Relaxed structures from a DFT study of these cases:
- bulk wurtzite Ga0.67Sc0.33N; ordered alloy with zigzag chains of the rarer cation, stress-free
- bulk hcp Ti; stress-free
- a shorted capacitor of wurtzite Ga0.67Sc0.33N (0001) between Ti(0001) electrodes; 8 cation planes thick, ordered alloy with zigzag chains of the rarer cation, hcp Ti strained to fit the film, single domain

They can include metastable forms, forms that only their symmetry keeps from distorting, and reference structures, such as a clean host or a free molecule. Many lattices were held, and may come from another functional. Learned potentials proposed many of the starting structures, and made any amorphous part.

A periodic stack of film and electrode (16 Ga, 24 N, 8 Sc and 24 Ti atoms), relaxed in r2SCAN+rVV10 with its third lattice vector free:
72
Lattice="5.7246 0 0 -2.8623 4.9581 0 -2.3989 -0.1426 35.3202" pbc="T T T"
Ga 2.975 1.863 0.076
Ga -0.054 2.888 0.056
N 2.852 1.583 1.99
N -0.025 3.076 2.005
N 2.685 4.808 1.973
Ga -1.024 1.505 2.622
Ga 1.829 3.147 2.603
Sc -1.023 4.811 2.568
N 1.777 3.064 4.55
N -1.085 1.581 4.563
N -0.96 4.805 4.692
Ga 2.796 1.536 5.202
Ga -0.064 3.115 5.198
Sc -2.992 4.8 5.217
N 2.872 1.61 7.144
N 0.011 3.043 7.142
N -3.016 4.805 7.32
Sc -0.952 4.805 7.738
Ga -1.028 1.544 7.82
Ga 1.834 3.108 7.821
N -1.1 1.615 9.761
N 1.76 3.04 9.759
N -0.92 4.807 9.827
Sc -2.968 4.805 10.301
Ga 2.788 1.52 10.409
Ga -0.073 3.139 10.411
N 2.835 1.574 12.356
N -0.028 3.081 12.36
N -3.011 4.799 12.4
Ga -1.03 1.507 12.944
Ga 1.831 3.136 12.973
Sc -1.016 4.809 13.036
N -1.07 1.547 14.889
N 1.769 3.07 14.913
N -0.998 4.815 15.187
Ga 2.829 1.569 15.628
Ga -0.093 3.082 15.585
Sc -3.061 4.816 15.758
N 0.269 0.767 17.77
Ga 1.354 2.578 17.809
Sc -0.675 4.757 17.761
Ti -1.415 1.882 18.008
N 3.485 0.566 19.308
N -1.476 3.409 19.297
Ti -3.23 4.538 19.286
Ga 0.964 1.947 20.587
Ti -0.328 4.379 20.604
Ti -1.925 2 20.706
Ti 0.284 0.271 22.447
Ti 1.894 2.841 22.975
Ti 3.266 0.532 23.106
Ti -1.048 2.815 23.144
Ti -3.79 4.607 24.984
Ti -1.178 4.627 25.032
Ti 0.452 2.133 25.413
Ti -2.441 2.142 25.634
Ti -2.565 4.72 27.362
Ti 0.311 4.679 27.379
Ti 1.759 2.201 28.035
Ti -1.117 2.221 28.172
Ti -3.992 4.678 29.816
Ti -1.107 4.793 29.806
Ti -2.557 2.2 30.731
Ti 0.295 2.198 30.788
N -3.9 3.516 31.463
N 1.709 0.917 31.587
Ti 0.323 4.695 32.192
Ti -2.497 4.657 32.54
Ti 1.734 2.378 33.233
Ti -1.11 1.925 33.386
N -1.248 -0.133 33.725
Sc 0.115 4.626 35.12
